Relaxed structures from a DFT study of N at the Σ9 (221)[1-10] symmetric tilt grain boundary in bcc Mo

They can include metastable forms and reference structures, such as a clean host or a free molecule. Learned potentials proposed many of the starting structures, and made any amorphous part.

A periodic cell (Mo144N), relaxed in r2SCAN with the first 21 atoms held:
145
Lattice="6.6838 6.6838 0 -6.6838 6.6838 0 0 0 25.7116" pbc="T T T"
Mo -2.228 5.874 0.525
Mo 2.228 5.874 0.525
Mo 0 12.558 0.525
Mo 0 4.36 0.55
Mo -2.228 11.044 0.55
Mo 2.228 11.044 0.55
Mo -2.228 2.847 0.97
Mo 2.228 2.847 0.97
Mo 0 9.531 0.97
Mo 0 1.44 1.784
Mo -2.228 8.124 1.784
Mo 2.228 8.124 1.784
Mo -2.228 5.255 23.908
Mo 2.228 5.255 23.908
Mo 0 11.939 23.908
Mo -4.456 6.87 24.622
Mo 0 6.87 24.622
Mo 4.456 6.87 24.622
Mo 0 1.664 24.924
Mo -2.228 8.348 24.924
Mo 2.228 8.348 24.924
Mo -4.456 6.612 2.271
Mo 0 6.612 2.272
Mo 4.456 6.613 2.272
Mo -2.228 5.047 2.837
Mo 2.228 5.047 2.835
Mo -0.001 11.73 2.835
Mo -0.001 3.6 3.246
Mo -2.228 10.284 3.243
Mo 2.23 10.284 3.246
Mo -4.457 8.802 3.797
Mo 0.002 8.802 3.798
Mo 4.456 8.803 3.798
Mo -0.001 0.647 4.361
Mo -2.229 7.333 4.359
Mo 2.229 7.331 4.361
Mo -4.457 5.828 4.869
Mo 0.001 5.829 4.869
Mo 4.456 5.829 4.868
Mo -2.228 4.342 5.385
Mo 2.226 4.334 5.379
Mo 0.001 11.018 5.379
Mo -0.002 2.855 5.913
Mo -2.229 9.532 5.908
Mo 2.23 9.539 5.913
Mo -4.458 8.049 6.432
Mo 0.001 8.05 6.432
Mo 4.455 8.062 6.428
Mo -2.228 6.553 6.967
Mo 2.228 6.561 6.964
Mo 0 13.245 6.964
Mo -4.459 5.076 7.495
Mo 0.004 5.077 7.495
Mo 4.457 5.081 7.471
Mo -2.228 3.595 8.017
Mo 2.231 3.584 7.998
Mo -0.004 10.267 7.998
Mo -0.005 2.111 8.52
Mo -2.228 8.78 8.508
Mo 2.233 8.795 8.52
Mo 4.456 7.298 9.049
Mo -4.458 7.28 9.063
Mo 0.003 7.279 9.063
Mo -2.228 5.825 9.595
Mo 2.229 5.823 9.583
Mo 0 12.507 9.581
Mo -2.227 10.991 10.096
Mo 0.029 4.348 10.183
Mo 2.2 11.033 10.183
Mo 2.204 2.792 10.591
Mo -2.229 2.897 10.611
Mo 0.023 9.476 10.591
Mo 0.026 1.448 11.039
Mo -2.227 8.078 11.025
Mo 2.204 8.134 11.04
Mo 4.456 6.748 11.729
Mo -4.487 6.452 11.806
Mo 0.032 6.454 11.804
N 4.456 4.762 12.105
Mo 2.38 4.905 12.096
Mo -2.227 5.033 12.087
Mo -0.152 11.588 12.095
Mo -0.023 0.807 13.374
Mo 2.218 2.296 13.425
Mo -2.229 2.359 13.438
Mo -2.228 7.5 13.374
Mo 2.25 7.49 13.374
Mo 0.008 8.981 13.424
Mo -0.004 3.855 13.82
Mo 2.229 10.538 13.819
Mo -2.231 10.535 13.933
Mo -2.229 5.251 14.657
Mo 2.186 5.264 14.672
Mo 0.039 11.95 14.671
Mo -4.452 6.762 15.148
Mo -0.006 6.765 15.148
Mo 4.455 6.773 15.155
Mo -0.002 1.639 15.696
Mo -2.229 8.305 15.72
Mo 2.228 8.322 15.696
Mo -2.229 3.094 16.12
Mo 2.217 3.082 16.125
Mo 0.009 9.766 16.124
Mo -4.451 4.565 16.679
Mo -0.007 4.566 16.68
Mo 4.455 4.568 16.675
Mo -2.229 6.042 17.236
Mo 2.223 6.04 17.241
Mo 0.001 12.724 17.241
Mo -4.46 7.54 17.748
Mo 0.002 7.54 17.749
Mo 4.454 7.537 17.741
Mo -0.003 2.348 18.258
Mo -2.23 9.033 18.26
Mo 2.228 9.031 18.258
Mo -2.229 3.826 18.79
Mo 2.226 3.831 18.787
Mo 0 10.515 18.788
Mo -4.456 5.315 19.309
Mo -0.003 5.314 19.309
Mo 4.454 5.315 19.309
Mo -0.003 0.122 19.843
Mo -2.228 6.805 19.842
Mo 2.229 6.806 19.843
Mo -4.456 8.288 20.366
Mo -0.001 8.288 20.365
Mo 4.456 8.288 20.366
Mo -0.001 3.097 20.879
Mo -2.23 9.781 20.881
Mo 2.227 9.781 20.879
Mo -2.229 4.572 21.397
Mo 2.226 4.573 21.397
Mo 0 11.256 21.396
Mo -4.457 6.072 21.944
Mo -0.001 6.071 21.944
Mo 4.455 6.071 21.943
Mo -0.001 0.865 22.453
Mo -2.229 7.548 22.453
Mo 2.226 7.549 22.453
Mo -2.228 2.345 23.016
Mo 2.227 2.345 23.019
Mo 0 9.029 23.018
Mo -0.001 3.828 23.501
Mo -2.228 10.512 23.499
Mo 2.227 10.512 23.501

A periodic cell (Mo144N), relaxed in r2SCAN with the first 21 atoms held:
145
Lattice="6.6838 6.6838 0 -6.6838 6.6838 0 0 0 25.7116" pbc="T T T"
Mo -2.228 5.874 0.525
Mo 2.228 5.874 0.525
Mo 0 12.558 0.525
Mo 0 4.36 0.55
Mo -2.228 11.044 0.55
Mo 2.228 11.044 0.55
Mo -2.228 2.847 0.97
Mo 2.228 2.847 0.97
Mo 0 9.531 0.97
Mo 0 1.44 1.784
Mo -2.228 8.124 1.784
Mo 2.228 8.124 1.784
Mo -2.228 5.255 23.908
Mo 2.228 5.255 23.908
Mo 0 11.939 23.908
Mo -4.456 6.87 24.622
Mo 0 6.87 24.622
Mo 4.456 6.87 24.622
Mo 0 1.664 24.924
Mo -2.228 8.348 24.924
Mo 2.228 8.348 24.924
Mo -4.455 6.613 2.275
Mo 0.002 6.616 2.274
Mo 4.457 6.614 2.273
Mo -2.225 5.051 2.835
Mo 2.23 5.051 2.835
Mo 0.002 11.733 2.835
Mo 0.003 3.604 3.245
Mo -2.226 10.287 3.246
Mo 2.231 10.287 3.245
Mo -4.453 8.808 3.798
Mo 0.002 8.807 3.801
Mo 4.46 8.807 3.8
Mo 0.002 0.653 4.362
Mo -2.225 7.338 4.361
Mo 2.232 7.337 4.362
Mo -4.452 5.837 4.867
Mo 0.005 5.836 4.87
Mo 4.459 5.835 4.869
Mo -2.224 4.345 5.385
Mo 2.232 4.345 5.384
Mo 0.004 11.03 5.385
Mo 0.005 2.862 5.912
Mo -2.226 9.545 5.912
Mo 2.234 9.546 5.91
Mo -4.452 8.062 6.432
Mo 0.005 8.062 6.432
Mo 4.461 8.063 6.433
Mo -2.222 6.571 6.965
Mo 2.236 6.573 6.967
Mo 0.004 13.257 6.963
Mo -4.45 5.089 7.493
Mo 0.01 5.092 7.491
Mo 4.462 5.091 7.491
Mo -2.218 3.597 8.001
Mo 2.232 3.602 8.005
Mo 0.004 10.282 7.998
Mo 0.007 2.128 8.52
Mo -2.222 8.806 8.522
Mo 2.236 8.802 8.523
Mo -4.444 7.322 9.053
Mo 0.01 7.305 9.062
Mo 4.466 7.308 9.072
Mo -2.217 5.829 9.574
Mo 2.238 5.835 9.588
Mo 0.011 12.52 9.579
Mo 0.012 4.353 10.143
Mo -2.227 11.035 10.132
Mo 2.235 11.036 10.107
Mo -2.224 2.873 10.627
Mo 2.236 2.875 10.635
Mo 0.007 9.537 10.606
Mo -0.001 1.458 11.041
Mo -2.214 8.13 11.047
Mo 2.242 8.14 11.047
Mo -4.417 6.538 11.701
Mo 0.008 6.518 11.736
Mo 4.483 6.51 11.753
Mo -0.027 11.655 12.045
Mo -2.201 5.031 12.069
Mo 2.234 5.061 12.073
Mo 0.063 0.791 13.373
Mo -2.22 2.318 13.401
Mo 2.261 2.373 13.393
N -5.313 5.754 13.419
Mo -2.223 7.471 13.379
Mo 2.231 7.496 13.378
Mo 0.005 8.991 13.419
Mo 0.018 3.802 13.809
Mo -2.244 10.506 13.819
Mo 2.241 10.563 13.872
Mo -2.164 5.215 14.662
Mo 2.235 5.237 14.658
Mo -0.143 11.865 14.743
Mo -4.443 6.716 15.088
Mo 0.009 6.741 15.138
Mo 4.45 6.764 15.146
Mo -0.011 1.626 15.694
Mo -2.237 8.298 15.698
Mo 2.227 8.306 15.704
Mo -2.227 3.066 16.118
Mo 2.225 3.058 16.108
Mo -0.01 9.722 16.145
Mo -4.465 4.545 16.666
Mo 0.01 4.547 16.674
Mo 4.423 4.543 16.704
Mo -2.237 6.02 17.228
Mo 2.222 6.019 17.234
Mo -0.002 12.714 17.247
Mo -4.46 7.519 17.739
Mo -0.005 7.517 17.747
Mo 4.453 7.524 17.744
Mo -0.004 2.336 18.254
Mo -2.237 9.01 18.259
Mo 2.227 9.013 18.261
Mo -2.234 3.817 18.781
Mo 2.218 3.813 18.794
Mo -0.006 10.497 18.789
Mo -4.459 5.3 19.309
Mo -0.006 5.302 19.305
Mo 4.447 5.299 19.312
Mo -0.005 0.108 19.845
Mo -2.233 6.792 19.841
Mo 2.224 6.794 19.844
Mo -4.46 8.274 20.362
Mo -0.004 8.275 20.365
Mo 4.454 8.277 20.364
Mo -0.006 3.087 20.878
Mo -2.233 9.77 20.881
Mo 2.225 9.772 20.879
Mo -2.231 4.564 21.395
Mo 2.223 4.562 21.396
Mo -0.003 11.248 21.396
Mo -4.458 6.065 21.941
Mo -0.002 6.064 21.943
Mo 4.452 6.064 21.944
Mo -0.002 0.859 22.451
Mo -2.231 7.542 22.451
Mo 2.226 7.543 22.452
Mo -2.23 2.341 23.017
Mo 2.225 2.342 23.02
Mo -0.003 9.025 23.019
Mo -0.003 3.825 23.5
Mo -2.23 10.509 23.5
Mo 2.227 10.509 23.498

A periodic cell (Mo144N), relaxed in r2SCAN with the first 21 atoms held:
145
Lattice="6.6838 6.6838 0 -6.6838 6.6838 0 0 0 25.7116" pbc="T T T"
Mo -2.228 5.874 0.525
Mo 2.228 5.874 0.525
Mo 0 12.558 0.525
Mo 0 4.36 0.55
Mo -2.228 11.044 0.55
Mo 2.228 11.044 0.55
Mo -2.228 2.847 0.97
Mo 2.228 2.847 0.97
Mo 0 9.531 0.97
Mo 0 1.44 1.784
Mo -2.228 8.124 1.784
Mo 2.228 8.124 1.784
Mo -2.228 5.255 23.908
Mo 2.228 5.255 23.908
Mo 0 11.939 23.908
Mo -4.456 6.87 24.622
Mo 0 6.87 24.622
Mo 4.456 6.87 24.622
Mo 0 1.664 24.924
Mo -2.228 8.348 24.924
Mo 2.228 8.348 24.924
Mo -4.456 6.622 2.276
Mo 0 6.622 2.275
Mo 4.455 6.623 2.274
Mo -2.228 5.06 2.837
Mo 2.229 5.062 2.838
Mo -0.002 11.746 2.838
Mo 0.001 3.613 3.243
Mo -2.228 10.298 3.244
Mo 2.228 10.297 3.243
Mo -4.457 8.822 3.8
Mo 0.001 8.821 3.8
Mo 4.456 8.82 3.8
Mo 0 0.672 4.361
Mo -2.229 7.357 4.36
Mo 2.227 7.355 4.36
Mo -4.456 5.855 4.868
Mo 0 5.854 4.869
Mo 4.456 5.855 4.872
Mo -2.228 4.368 5.382
Mo 2.225 4.365 5.384
Mo 0.002 11.049 5.384
Mo -0.001 2.886 5.913
Mo -2.228 9.57 5.91
Mo 2.228 9.57 5.913
Mo -4.455 8.09 6.434
Mo -0.003 8.09 6.433
Mo 4.455 8.093 6.432
Mo -2.229 6.599 6.964
Mo 2.227 6.604 6.962
Mo 0 13.287 6.963
Mo -4.457 5.118 7.488
Mo 0.003 5.119 7.489
Mo 4.456 5.12 7.49
Mo -2.229 3.629 8.005
Mo 2.233 3.633 8.008
Mo -0.006 10.317 8.008
Mo 0.002 2.159 8.531
Mo -2.229 8.844 8.535
Mo 2.225 8.842 8.53
Mo 4.456 7.346 9.055
Mo -4.453 7.352 9.058
Mo -0.003 7.353 9.059
Mo -2.228 5.857 9.569
Mo 2.223 5.868 9.573
Mo 0.005 12.552 9.573
Mo -0.003 4.39 10.128
Mo -2.228 11.082 10.131
Mo 2.229 11.074 10.127
Mo -2.228 2.914 10.635
Mo 2.224 2.917 10.661
Mo 0.001 9.601 10.66
Mo -2.228 8.144 11.049
Mo 0.015 1.491 11.066
Mo 2.213 8.176 11.066
Mo -4.432 6.575 11.698
Mo -0.025 6.573 11.699
Mo 4.455 6.626 11.655
Mo -2.229 5.071 12.06
Mo 2.179 5.112 12.085
Mo 0.048 11.794 12.084
Mo -2.23 10.474 12.924
Mo -0.024 0.728 13.389
Mo -2.227 2.316 13.381
Mo 2.212 2.252 13.389
Mo 2.251 7.418 13.387
Mo -2.23 7.468 13.407
Mo 0.015 8.937 13.388
Mo 0.019 3.779 13.817
Mo 2.206 10.465 13.811
Mo -2.228 5.187 14.642
N 4.455 4.885 14.659
Mo 2.375 5.064 14.687
Mo -0.15 11.744 14.687
Mo -4.481 6.67 15.088
Mo 0.025 6.67 15.087
Mo 4.456 6.876 15.149
Mo 0.002 1.595 15.704
Mo -2.229 8.264 15.726
Mo 2.226 8.278 15.705
Mo -2.229 3.077 16.121
Mo 2.193 2.967 16.168
Mo 0.035 9.65 16.169
Mo -4.477 4.526 16.633
Mo 0.02 4.527 16.634
Mo 4.455 4.484 16.696
Mo -2.229 6.011 17.203
Mo 2.225 5.995 17.233
Mo 0 12.678 17.232
Mo -4.464 7.479 17.744
Mo 0.006 7.48 17.743
Mo 4.455 7.497 17.754
Mo -0.008 2.309 18.258
Mo -2.229 8.974 18.268
Mo 2.235 8.993 18.259
Mo -2.228 3.794 18.772
Mo 2.231 3.79 18.792
Mo -0.003 10.474 18.791
Mo -4.454 5.276 19.297
Mo -0.004 5.276 19.297
Mo 4.455 5.278 19.323
Mo -0.002 0.088 19.844
Mo -2.229 6.765 19.84
Mo 2.228 6.772 19.844
Mo -4.458 8.255 20.361
Mo 0.003 8.254 20.361
Mo 4.456 8.265 20.368
Mo 0 3.074 20.874
Mo -2.228 9.752 20.878
Mo 2.226 9.757 20.874
Mo 2.226 4.548 21.397
Mo -2.228 4.552 21.392
Mo 0.001 11.231 21.398
Mo -4.457 6.054 21.94
Mo 0 6.053 21.94
Mo 4.456 6.054 21.942
Mo -0.002 0.85 22.449
Mo -2.228 7.533 22.448
Mo 2.228 7.533 22.449
Mo -2.229 2.335 23.016
Mo 2.228 2.333 23.019
Mo 0 9.017 23.02
Mo -0.003 3.821 23.498
Mo -2.23 10.504 23.501
Mo 2.229 10.506 23.498

A periodic cell (Mo144N), relaxed in r2SCAN with the first 21 atoms held:
145
Lattice="6.6838 6.6838 0 -6.6838 6.6838 0 0 0 25.7116" pbc="T T T"
Mo -2.228 5.874 0.525
Mo 2.228 5.874 0.525
Mo 0 12.558 0.525
Mo 0 4.36 0.55
Mo -2.228 11.044 0.55
Mo 2.228 11.044 0.55
Mo -2.228 2.847 0.97
Mo 2.228 2.847 0.97
Mo 0 9.531 0.97
Mo 0 1.44 1.784
Mo -2.228 8.124 1.784
Mo 2.228 8.124 1.784
Mo -2.228 5.255 23.908
Mo 2.228 5.255 23.908
Mo 0 11.939 23.908
Mo -4.456 6.87 24.622
Mo 0 6.87 24.622
Mo 4.456 6.87 24.622
Mo 0 1.664 24.924
Mo -2.228 8.348 24.924
Mo 2.228 8.348 24.924
Mo -4.457 6.612 2.276
Mo -0.003 6.614 2.275
Mo 4.454 6.614 2.275
Mo -2.232 5.049 2.837
Mo 2.224 5.05 2.839
Mo -0.006 11.733 2.838
Mo -0.006 3.601 3.246
Mo -2.233 10.285 3.247
Mo 2.224 10.285 3.248
Mo -4.461 8.805 3.803
Mo -0.002 8.806 3.806
Mo 4.451 8.806 3.8
Mo -0.007 0.65 4.363
Mo -2.233 7.338 4.365
Mo 2.219 7.335 4.363
Mo -4.462 5.833 4.872
Mo -0.008 5.836 4.873
Mo 4.448 5.833 4.874
Mo -2.236 4.344 5.387
Mo 2.218 4.343 5.383
Mo -0.01 11.025 5.387
Mo -0.012 2.861 5.912
Mo -2.233 9.542 5.916
Mo 2.22 9.546 5.921
Mo -4.465 8.06 6.436
Mo -0.009 8.063 6.444
Mo 4.44 8.055 6.426
Mo -2.233 6.573 6.972
Mo 2.213 6.572 6.972
Mo -0.007 13.25 6.968
Mo -4.466 5.088 7.492
Mo -0.01 5.091 7.498
Mo 4.449 5.084 7.501
Mo -2.237 3.602 8.012
Mo 2.22 3.601 7.997
Mo -0.016 10.283 8.021
Mo -0.045 2.11 8.503
Mo -2.236 8.806 8.54
Mo 2.226 8.804 8.529
Mo -4.455 7.293 9.062
Mo -0.025 7.321 9.095
Mo 4.444 7.296 9.06
Mo -2.232 5.842 9.596
Mo 2.216 5.83 9.578
Mo -0.012 12.509 9.587
Mo -0.009 4.376 10.149
Mo 2.233 11.033 10.144
Mo -2.228 11.029 10.214
Mo 2.093 2.811 10.519
Mo -2.234 2.885 10.635
Mo 0.051 9.553 10.642
Mo -0.023 1.439 11.043
Mo 2.232 8.113 11.055
Mo -2.249 8.209 11.128
Mo -4.467 6.499 11.739
Mo 4.475 6.599 11.748
Mo 0.017 6.519 11.758
N -3.124 10.018 11.928
Mo -2.225 5.04 12.08
Mo 2.301 5.031 12.066
Mo 0.015 11.721 12.072
Mo 0.021 0.801 13.382
Mo -2.211 2.326 13.416
Mo 2.242 2.319 13.382
Mo -2.197 7.388 13.412
Mo 2.246 7.499 13.389
Mo 0.044 8.995 13.412
Mo 0.022 3.828 13.829
Mo -2.191 10.486 13.809
Mo 2.243 10.518 13.833
Mo -2.206 5.205 14.676
Mo 2.234 5.249 14.655
Mo 0.022 11.916 14.651
Mo 0.018 6.746 15.148
Mo 4.479 6.734 15.132
Mo -4.437 6.755 15.126
Mo 0.015 1.626 15.696
Mo -2.213 8.32 15.687
Mo 2.244 8.307 15.711
Mo -2.214 3.061 16.123
Mo 2.244 3.075 16.102
Mo 0.014 9.758 16.118
Mo -4.443 4.553 16.674
Mo 0.018 4.553 16.674
Mo 4.468 4.559 16.668
Mo -2.22 6.024 17.238
Mo 2.239 6.029 17.233
Mo 0.018 12.711 17.226
Mo -4.44 7.531 17.735
Mo 0.009 7.532 17.739
Mo 4.47 7.529 17.736
Mo 0.012 2.336 18.251
Mo -2.22 9.025 18.25
Mo 2.238 9.022 18.255
Mo -2.217 3.821 18.785
Mo 2.237 3.822 18.783
Mo 0.009 10.507 18.78
Mo -4.45 5.305 19.304
Mo 0.009 5.304 19.304
Mo 4.464 5.307 19.3
Mo 0.009 0.115 19.836
Mo -2.22 6.799 19.838
Mo 2.235 6.798 19.838
Mo -4.448 8.282 20.359
Mo 0.007 8.282 20.36
Mo 4.464 8.28 20.36
Mo 0.006 3.092 20.875
Mo -2.221 9.776 20.873
Mo 2.234 9.776 20.875
Mo -2.223 4.567 21.394
Mo 2.234 4.568 21.392
Mo 0.004 11.252 21.393
Mo -4.452 6.068 21.939
Mo 0.004 6.068 21.94
Mo 4.46 6.068 21.939
Mo 0.004 0.86 22.45
Mo -2.225 7.546 22.449
Mo 2.231 7.545 22.451
Mo -2.226 2.342 23.015
Mo 2.23 2.342 23.014
Mo 0.002 9.026 23.014
Mo 0.002 3.826 23.497
Mo -2.226 10.511 23.497
Mo 2.229 10.511 23.497

A periodic cell (Mo144N), relaxed in r2SCAN with the first 21 atoms held:
145
Lattice="6.6838 6.6838 0 -6.6838 6.6838 0 0 0 25.7116" pbc="T T T"
Mo -2.228 5.874 0.525
Mo 2.228 5.874 0.525
Mo 0 12.558 0.525
Mo 0 4.36 0.55
Mo -2.228 11.044 0.55
Mo 2.228 11.044 0.55
Mo -2.228 2.847 0.97
Mo 2.228 2.847 0.97
Mo 0 9.531 0.97
Mo 0 1.44 1.784
Mo -2.228 8.124 1.784
Mo 2.228 8.124 1.784
Mo -2.228 5.255 23.908
Mo 2.228 5.255 23.908
Mo 0 11.939 23.908
Mo -4.456 6.87 24.622
Mo 0 6.87 24.622
Mo 4.456 6.87 24.622
Mo 0 1.664 24.924
Mo -2.228 8.348 24.924
Mo 2.228 8.348 24.924
Mo -4.46 6.604 2.273
Mo -0.003 6.604 2.273
Mo 4.452 6.603 2.268
Mo -2.233 5.035 2.834
Mo 2.219 5.034 2.833
Mo -0.006 11.717 2.831
Mo -0.009 3.586 3.248
Mo -2.237 10.269 3.247
Mo 2.224 10.271 3.249
Mo -4.462 8.785 3.799
Mo -0.006 8.784 3.8
Mo 4.451 8.787 3.8
Mo -0.01 0.631 4.355
Mo -2.24 7.31 4.362
Mo 2.219 7.31 4.36
Mo -4.461 5.808 4.867
Mo -0.011 5.808 4.875
Mo 4.442 5.808 4.863
Mo -2.238 4.315 5.39
Mo 2.207 4.306 5.375
Mo -0.013 10.995 5.374
Mo -0.009 2.829 5.918
Mo -2.242 9.504 5.91
Mo 2.221 9.513 5.911
Mo -4.466 8.02 6.437
Mo -0.011 8.019 6.427
Mo 4.436 8.029 6.431
Mo -0.014 13.221 6.942
Mo -2.241 6.531 6.978
Mo 2.213 6.527 6.971
Mo -4.468 5.045 7.494
Mo -0.003 5.044 7.498
Mo 4.403 5.037 7.455
Mo 2.215 3.541 8.017
Mo -2.234 3.559 8.02
Mo -0.013 10.216 7.985
Mo -0.006 2.068 8.506
Mo -2.246 8.754 8.516
Mo 2.217 8.77 8.522
Mo -4.448 7.222 9.13
Mo 0.003 7.256 9.079
Mo 4.425 7.279 9.075
Mo -0.178 12.404 9.447
Mo -2.184 5.784 9.591
Mo 2.218 5.799 9.596
Mo 0.024 4.265 10.167
Mo -2.269 10.971 10.156
Mo 2.253 11.046 10.163
Mo -2.195 2.796 10.624
Mo -0.025 9.495 10.585
Mo 2.245 2.847 10.656
N -5.381 6.178 10.746
Mo 0.09 1.315 11.014
Mo -2.237 8.079 11.021
Mo 2.22 8.129 11.041
Mo 0.005 6.493 11.793
Mo 4.474 6.467 11.812
Mo 0.01 11.635 12.039
Mo -2.161 4.939 12.069
Mo 2.231 5.043 12.085
Mo -4.351 6.295 12.49
Mo 0.028 0.903 13.387
Mo -2.203 2.368 13.437
Mo 2.266 2.432 13.449
Mo 2.261 7.525 13.376
Mo -2.174 7.567 13.375
Mo 0.037 9.07 13.42
Mo 0.031 3.893 13.842
Mo -2.203 10.588 13.823
Mo 2.251 10.576 13.894
Mo 0.022 12.003 14.619
Mo -2.196 5.315 14.652
Mo 2.252 5.302 14.658
Mo 0.032 6.793 15.148
Mo 4.482 6.79 15.149
Mo -4.423 6.826 15.199
Mo 0.018 1.675 15.713
Mo -2.204 8.364 15.71
Mo 2.246 8.351 15.704
Mo -2.208 3.126 16.116
Mo 2.25 3.132 16.127
Mo 0.018 9.813 16.105
Mo -4.441 4.6 16.674
Mo 0.022 4.601 16.685
Mo 4.478 4.606 16.676
Mo -2.208 6.071 17.243
Mo 2.245 6.075 17.237
Mo 0.015 12.756 17.242
Mo 0.014 7.571 17.745
Mo 4.474 7.571 17.746
Mo -4.442 7.574 17.758
Mo 0.013 2.379 18.268
Mo -2.212 9.063 18.263
Mo 2.241 9.058 18.258
Mo -2.217 3.858 18.789
Mo 2.243 3.86 18.792
Mo 0.014 10.541 18.787
Mo -4.444 5.337 19.312
Mo 0.014 5.34 19.311
Mo 4.465 5.338 19.309
Mo 0.008 0.142 19.844
Mo -2.215 6.827 19.845
Mo 2.238 6.831 19.844
Mo -4.445 8.307 20.368
Mo 0.011 8.308 20.366
Mo 4.465 8.306 20.367
Mo 0.007 3.114 20.881
Mo -2.218 9.799 20.882
Mo 2.237 9.799 20.881
Mo -2.22 4.587 21.396
Mo 2.235 4.587 21.396
Mo 0.007 11.271 21.394
Mo -4.451 6.084 21.944
Mo 0.006 6.084 21.944
Mo 4.461 6.084 21.944
Mo 0.005 0.875 22.455
Mo -2.222 7.559 22.455
Mo 2.232 7.558 22.454
Mo -2.224 2.354 23.017
Mo 2.233 2.355 23.018
Mo 0.005 9.037 23.019
Mo 0.003 3.833 23.501
Mo -2.225 10.518 23.5
Mo 2.23 10.518 23.499

A periodic cell (Mo144N), relaxed in r2SCAN with the first 21 atoms held:
145
Lattice="6.6838 6.6838 0 -6.6838 6.6838 0 0 0 25.7116" pbc="T T T"
Mo -2.228 5.874 0.525
Mo 2.228 5.874 0.525
Mo 0 12.558 0.525
Mo 0 4.36 0.55
Mo -2.228 11.044 0.55
Mo 2.228 11.044 0.55
Mo -2.228 2.847 0.97
Mo 2.228 2.847 0.97
Mo 0 9.531 0.97
Mo 0 1.44 1.784
Mo -2.228 8.124 1.784
Mo 2.228 8.124 1.784
Mo -2.228 5.255 23.908
Mo 2.228 5.255 23.908
Mo 0 11.939 23.908
Mo -4.456 6.87 24.622
Mo 0 6.87 24.622
Mo 4.456 6.87 24.622
Mo 0 1.664 24.924
Mo -2.228 8.348 24.924
Mo 2.228 8.348 24.924
Mo -4.454 6.621 2.277
Mo 0.002 6.622 2.278
Mo 4.458 6.621 2.277
Mo -2.224 5.06 2.839
Mo 2.234 5.061 2.839
Mo 0.004 11.744 2.839
Mo 0.005 3.613 3.247
Mo -2.223 10.295 3.245
Mo 2.234 10.297 3.246
Mo -4.452 8.82 3.804
Mo 0.006 8.819 3.804
Mo 4.461 8.82 3.801
Mo 0.007 0.67 4.364
Mo -2.223 7.354 4.364
Mo 2.233 7.354 4.363
Mo -4.449 5.853 4.874
Mo 0.007 5.852 4.872
Mo 4.464 5.855 4.876
Mo -2.22 4.366 5.388
Mo 2.235 4.362 5.387
Mo 0.009 11.046 5.385
Mo 0.007 2.883 5.917
Mo -2.219 9.566 5.917
Mo 2.239 9.568 5.917
Mo -4.445 8.086 6.441
Mo 0.006 8.088 6.439
Mo 4.466 8.088 6.436
Mo -2.218 6.598 6.968
Mo 2.237 6.599 6.966
Mo 0.014 13.283 6.97
Mo -4.449 5.114 7.493
Mo 0.017 5.115 7.495
Mo 4.469 5.116 7.493
Mo -2.215 3.631 8.014
Mo 2.241 3.627 8.01
Mo 0.01 10.312 8.013
Mo 0.016 2.152 8.539
Mo -2.217 8.841 8.546
Mo 2.244 8.836 8.531
Mo -4.43 7.347 9.073
Mo 0.005 7.348 9.066
Mo 4.473 7.345 9.059
Mo -2.218 5.85 9.575
Mo 2.246 5.863 9.575
Mo 0.021 12.548 9.581
Mo 0.021 4.383 10.139
Mo -2.212 11.078 10.119
Mo 2.243 11.069 10.149
Mo -2.212 2.905 10.65
Mo 2.245 2.913 10.68
Mo 0.023 9.592 10.653
Mo 0.032 1.485 11.064
Mo -2.21 8.159 11.089
Mo 2.236 8.165 11.051
Mo -4.43 6.574 11.733
Mo 0.022 6.557 11.695
Mo 4.492 6.596 11.697
Mo -2.198 5.066 12.066
Mo 2.238 5.108 12.077
Mo 0.022 11.77 12.09
Mo -2.165 10.41 12.952
Mo 0.017 0.776 13.388
Mo -2.209 2.317 13.393
Mo 2.257 2.293 13.428
Mo -2.192 7.353 13.397
Mo 2.273 7.446 13.38
Mo 0.061 8.957 13.374
Mo 0.002 3.807 13.79
Mo 2.236 10.482 13.777
Mo 2.295 5.14 14.678
Mo -2.235 5.161 14.67
Mo 0.023 11.866 14.671
N -3.102 10.151 14.849
Mo -4.469 6.693 15.137
Mo 0.024 6.708 15.092
Mo 4.483 6.753 15.107
Mo -2.241 8.379 15.631
Mo -0.024 1.579 15.72
Mo 2.245 8.253 15.702
Mo -2.233 3.038 16.12
Mo 0.062 9.716 16.111
Mo 2.089 2.981 16.244
Mo 4.459 4.503 16.585
Mo -4.448 4.516 16.669
Mo -0.014 4.536 16.66
Mo -2.229 6.015 17.214
Mo 2.213 5.992 17.227
Mo -0.009 12.669 17.226
Mo -4.455 7.48 17.746
Mo -0.018 7.504 17.711
Mo 4.446 7.483 17.744
Mo -0.045 2.296 18.283
Mo -2.236 8.995 18.254
Mo 2.227 8.988 18.251
Mo -2.236 3.794 18.78
Mo 2.219 3.796 18.788
Mo -0.012 10.475 18.768
Mo -4.462 5.278 19.303
Mo -0.014 5.283 19.3
Mo 4.449 5.275 19.288
Mo -0.005 0.082 19.838
Mo -2.23 6.776 19.835
Mo 2.214 6.774 19.834
Mo 4.442 8.25 20.368
Mo -4.465 8.258 20.362
Mo -0.004 8.259 20.352
Mo -0.009 3.072 20.877
Mo -2.232 9.754 20.871
Mo 2.219 9.758 20.869
Mo -2.235 4.549 21.393
Mo 2.222 4.55 21.394
Mo -0.01 11.232 21.391
Mo 4.45 6.05 21.939
Mo -4.458 6.053 21.94
Mo -0.005 6.054 21.938
Mo -0.008 0.846 22.449
Mo -2.231 7.534 22.445
Mo 2.221 7.53 22.448
Mo -2.232 2.334 23.015
Mo 2.225 2.332 23.014
Mo -0.002 9.017 23.01
Mo -0.004 3.82 23.499
Mo -2.232 10.504 23.497
Mo 2.223 10.504 23.497
